Relaxed surfaces of HgCd3Se4 (P-43m)

Miller indices refer to the conventional cell with roughly a = 6.1 Å. A slab's termination, or an adsorbate's site, needn't be the most stable one. Unless it was free, the lattice is the bulk crystal's, which may come from another functional.

A (100) slab (9 Cd, 3 Hg and 12 Se atoms), relaxed in r2SCAN+rVV10 with the first 12 atoms held:
24
Lattice="6.1119 0 0 0 6.1119 0 0 0 31.1779" pbc="T T F"
Hg 0 0 11.764
Cd 3.056 3.056 11.764
Se 1.538 1.538 13.302
Se 4.574 4.574 13.302
Cd 3.056 0 14.82
Cd 0 3.056 14.82
Se 4.574 1.538 16.338
Se 1.538 4.574 16.338
Hg 0 0 17.876
Cd 3.056 3.056 17.876
Se 1.538 1.538 19.414
Se 4.574 4.574 19.414
Se 2.2 2.2 7.235
Se 3.912 3.912 7.235
Cd 3.056 0 8.672
Cd 0 3.056 8.672
Se 4.618 1.494 10.226
Se 1.494 4.618 10.226
Cd 3.056 0 20.949
Cd 0 3.056 20.949
Se 4.787 1.325 22.519
Se 1.325 4.787 22.519
Cd 3.056 3.056 22.683
Hg 0 0 25.586
